Relaxed structures: Pmmn Ag3Sn(100) on Cc Cu2SiSe3(010)

4 cells of Ag3Sn(100) on 3 of Cu2SiSe3(010), with [001] along [10-1]; the film is strained by +4.5% and −3.1% in the plane and −0.4% along its normal. The learned potential PET-MAD placed the film on the substrate, for up to three pairs of terminations. DFT then relaxed up to 6 Å on each side of the interface, with the rest of the substrate held and the rest of the film rigid, and the same atoms of each slab alone.

The interface (60 Ag, 48 Cu, 72 Se, 24 Si and 20 Sn atoms), relaxed in r2SCAN+rVV10:
224
Lattice="8.761 6.3166 0 -11.1983 6.3166 0 0 0 48" pbc="T T F"
Se -8.831 5.409 7.106
Se -2.178 5.409 7.106
Se 4.475 5.409 7.106
Se 0.068 2.44 7.264
Se -4.477 8.756 7.264
Se 2.176 8.756 7.264
Si -1.809 3.396 7.96
Si -6.354 9.713 7.96
Si 0.299 9.713 7.96
Cu -10.635 6.58 8.111
Cu -3.982 6.58 8.111
Cu 2.671 6.58 8.111
Cu -7.941 6.154 9.205
Cu -1.288 6.154 9.205
Cu 5.365 6.154 9.205
Se -3.254 2.298 9.258
Se -7.799 8.614 9.258
Se -1.146 8.614 9.258
Cu 1.105 3.074 9.351
Cu -3.441 9.391 9.351
Cu 3.213 9.391 9.351
Se -5.579 5.5 9.477
Se 1.074 5.5 9.477
Se -3.471 11.817 9.477
Cu -2.29 3.161 11.266
Cu 4.363 3.161 11.266
Se -8.919 5.552 11.32
Se -2.266 5.552 11.32
Se 4.387 5.552 11.32
Si -4.443 6.156 11.294
Si 2.21 6.156 11.294
Cu -0.182 9.478 11.266
Si -2.335 12.473 11.294
Se 0.008 2.242 11.374
Se -4.537 8.559 11.374
Se 2.116 8.559 11.374
Se -5.598 5.404 13.218
Se 1.055 5.404 13.218
Se -3.49 11.721 13.218
Se -3.304 2.386 13.287
Si 1.179 3.006 13.289
Cu -7.871 6.314 13.313
Cu -1.218 6.314 13.313
Cu 5.435 6.314 13.313
Se -7.849 8.702 13.287
Se -1.196 8.702 13.287
Si -3.366 9.323 13.289
Si 3.287 9.323 13.289
Se 0.04 2.358 15.127
Se -4.506 8.675 15.127
Se 2.148 8.675 15.127
Cu -11.144 6.3 15.162
Cu -4.49 6.299 15.162
Cu 2.163 6.299 15.162
Cu -2.218 3.141 15.277
Se -8.886 5.517 15.312
Se -2.233 5.517 15.312
Se 4.42 5.517 15.312
Cu -6.763 9.458 15.277
Cu -0.11 9.458 15.277
Cu 1.054 3.156 17.125
Cu -3.491 9.473 17.125
Cu 3.162 9.473 17.125
Se -3.326 2.246 17.221
Se -5.577 5.544 17.151
Se 1.077 5.544 17.151
Si -7.747 6.164 17.15
Si -1.094 6.164 17.15
Si 5.56 6.164 17.15
Se -7.871 8.563 17.221
Se -1.218 8.563 17.221
Se -3.469 11.861 17.151
Se 0.023 2.386 19.13
Si -2.148 3.006 19.132
Se -8.925 5.404 19.061
Se -2.272 5.404 19.061
Se 4.381 5.404 19.061
Se -4.523 8.702 19.13
Se 2.13 8.702 19.13
Si -6.693 9.323 19.132
Si -0.04 9.323 19.132
Cu -4.545 6.314 19.156
Cu 2.108 6.314 19.156
Cu -2.437 12.631 19.156
Se -3.287 2.358 20.97
Cu -7.817 6.3 21.004
Cu -1.164 6.299 21.004
Cu 5.489 6.299 21.004
Se -7.832 8.675 20.97
Se -1.179 8.675 20.97
Cu -5.544 3.141 21.12
Cu 1.109 3.141 21.12
Cu -3.437 9.458 21.12
Se -5.56 5.517 21.155
Se 1.094 5.517 21.155
Se -3.452 11.833 21.155
Cu -2.272 3.156 22.968
Se -8.903 5.544 22.994
Se -2.25 5.544 22.994
Se 4.403 5.544 22.994
Si -4.42 6.164 22.993
Si 2.233 6.164 22.993
Cu -6.817 9.473 22.968
Cu -0.164 9.473 22.968
Si -2.312 12.481 22.993
Se 0.001 2.246 23.063
Se -4.544 8.563 23.063
Se 2.109 8.563 23.063
Se -3.319 2.368 24.927
Se -5.599 5.414 24.915
Se 1.038 5.406 24.885
Se -7.862 8.645 24.913
Se -3.485 11.709 24.897
Si 1.182 2.998 24.985
Cu -7.883 6.266 25.022
Cu -1.239 6.29 25.02
Cu 5.464 6.311 24.976
Se -1.183 8.67 24.951
Si -3.348 9.301 24.999
Si 3.28 9.332 24.999
Cu 2.246 6.372 26.725
Se 0.035 2.349 26.836
Cu -11.119 6.294 26.823
Cu -6.663 9.469 26.776
Cu -2.213 3.112 26.881
Se 4.412 5.482 26.906
Cu -4.475 6.314 26.859
Se -4.432 8.689 26.892
Se 2.191 8.735 26.892
Cu -0.088 9.415 26.926
Se -8.916 5.453 26.985
Se -2.267 5.461 26.981
Cu 1.375 3.281 28.593
Se 7.625 5.542 28.718
Se 1.119 5.618 28.674
Se -7.702 8.615 28.72
Se -3.277 2.185 28.77
Se -5.659 5.616 28.847
Si -1.131 6.131 28.843
Si -7.912 6.311 28.844
Si 5.38 6.166 28.867
Se -1.1 8.489 28.893
Cu -5.485 3.195 29.03
Cu -3.332 9.439 29.036
Ag 1.429 10.382 31.146
Ag 0.403 2.578 31.154
Sn -1.484 4.885 31.181
Ag 4.641 5.636 31.156
Sn -9.211 6.372 31.174
Ag -3.088 7.387 31.175
Sn 2.992 7.967 31.183
Sn -4.869 9.645 31.184
Ag -2.577 2.19 31.298
Ag 3.328 2.891 31.288
Ag -4.401 4.471 31.269
Ag 1.615 5.247 31.267
Ag 7.867 6.176 31.271
Ag -6.043 6.909 31.282
Ag 0.043 7.721 31.283
Ag -1.76 10.038 31.278
Ag 6.35 5.063 33.501
Ag -7.535 5.853 33.513
Ag -1.446 6.645 33.517
Ag 4.635 7.437 33.522
Sn -1.084 1.488 33.614
Ag 1.966 1.884 33.572
Ag -5.817 3.463 33.582
Ag -2.887 3.819 33.619
Ag 0.248 4.282 33.574
Sn 3.301 4.674 33.566
Sn -4.455 6.275 33.602
Ag 1.511 6.99 33.6
Ag -6.258 8.556 33.599
Ag -3.173 9.03 33.596
Sn -0.055 9.434 33.603
Ag -1.89 11.688 33.617
Ag -2.734 2.109 35.933
Ag 0.368 2.545 35.932
Ag 3.342 2.907 35.932
Ag -4.448 4.486 35.932
Sn -1.389 4.88 35.933
Ag 1.646 5.268 35.933
Ag 4.748 5.703 35.932
Ag 7.722 6.065 35.932
Sn -9.178 6.459 35.933
Ag -6.143 6.847 35.933
Ag -3.041 7.283 35.932
Ag -0.067 7.644 35.932
Sn 2.992 8.038 35.933
Sn -4.798 9.617 35.933
Ag -1.763 10.005 35.933
Ag 1.339 10.441 35.932
Sn -1.108 1.494 38.303
Ag 1.951 1.856 38.321
Ag -5.838 3.435 38.321
Ag -2.807 3.866 38.312
Ag 0.206 4.272 38.317
Sn 3.272 4.652 38.303
Ag 6.332 5.014 38.321
Ag -7.584 5.851 38.317
Sn -4.517 6.231 38.303
Ag -1.458 6.594 38.321
Ag 1.574 7.025 38.312
Ag 4.586 7.43 38.317
Ag -6.216 8.604 38.312
Ag -3.203 9.009 38.317
Sn -0.137 9.39 38.303
Ag -1.835 11.762 38.312
Ag -2.754 2.117 40.626
Ag 3.354 2.887 40.629
Ag -4.436 4.466 40.629
Ag 1.627 5.276 40.626
Ag 7.734 6.045 40.629
Ag -6.163 6.855 40.626
Ag -0.055 7.624 40.629
Ag -1.782 10.013 40.626
Ag 0.373 2.551 40.674
Ag 4.754 5.71 40.674
Ag -3.036 7.289 40.674
Ag 1.345 10.447 40.674
Sn -1.374 4.89 40.898
Sn -9.164 6.469 40.898
Sn 3.006 8.049 40.898
Sn -4.783 9.628 40.898

The strained slab of Pmmn Ag3Sn(100) alone (60 Ag and 20 Sn atoms), relaxed in r2SCAN+rVV10:
80
Lattice="8.761 6.3166 0 -11.1983 6.3166 0 0 0 23.04" pbc="T T F"
Sn -1.397 4.886 6.642
Sn -9.186 6.465 6.641
Sn 2.985 8.044 6.642
Sn -4.805 9.623 6.642
Ag -2.757 2.111 6.807
Ag 0.376 2.566 6.764
Ag 3.36 2.892 6.805
Ag -4.428 4.473 6.805
Ag 1.622 5.268 6.809
Ag 4.759 5.726 6.765
Ag 7.743 6.052 6.805
Ag -6.165 6.848 6.807
Ag -3.031 7.305 6.764
Ag -0.046 7.633 6.805
Ag -1.786 10.006 6.808
Ag 1.349 10.464 6.765
Sn -1.083 1.492 9.148
Ag 1.959 1.863 9.134
Ag -5.83 3.443 9.133
Ag 0.222 4.271 9.149
Sn 3.298 4.651 9.147
Ag 6.341 5.022 9.133
Ag -7.566 5.852 9.148
Sn -4.491 6.23 9.148
Ag -1.448 6.601 9.133
Ag 4.603 7.431 9.148
Ag -3.186 9.009 9.149
Sn -0.111 9.389 9.148
Ag -2.812 3.844 9.157
Ag 1.568 7.002 9.157
Ag -6.221 8.581 9.157
Ag -1.84 11.74 9.157
Ag -2.731 2.108 11.52
Ag 0.371 2.544 11.519
Ag 3.345 2.905 11.518
Ag -4.444 4.485 11.518
Sn -1.385 4.878 11.519
Ag 1.65 5.266 11.52
Ag 4.752 5.702 11.519
Ag 7.726 6.064 11.518
Sn -9.175 6.458 11.519
Ag -6.14 6.845 11.52
Ag -3.038 7.281 11.519
Ag -0.064 7.643 11.518
Sn 2.995 8.037 11.519
Sn -4.794 9.616 11.519
Ag -1.759 10.004 11.52
Ag 1.343 10.44 11.519
Sn -1.105 1.493 13.889
Ag 1.955 1.855 13.907
Ag -5.834 3.434 13.907
Ag -2.803 3.865 13.898
Ag 0.209 4.27 13.903
Sn 3.276 4.651 13.889
Ag 6.335 5.013 13.907
Ag -7.58 5.85 13.903
Sn -4.513 6.23 13.889
Ag -1.454 6.592 13.907
Ag 1.577 7.023 13.898
Ag 4.59 7.429 13.903
Ag -6.212 8.602 13.898
Ag -3.199 9.008 13.903
Sn -0.133 9.388 13.889
Ag -1.832 11.761 13.898
Ag -2.75 2.116 16.212
Ag 3.357 2.885 16.215
Ag -4.432 4.464 16.215
Ag 1.63 5.274 16.212
Ag 7.738 6.044 16.215
Ag -6.159 6.853 16.212
Ag -0.052 7.623 16.215
Ag -1.779 10.012 16.212
Ag 0.377 2.55 16.26
Ag 4.757 5.708 16.26
Ag -3.032 7.287 16.26
Ag 1.348 10.446 16.26
Sn -1.371 4.889 16.484
Sn -9.16 6.468 16.484
Sn 3.01 8.047 16.484
Sn -4.779 9.626 16.484
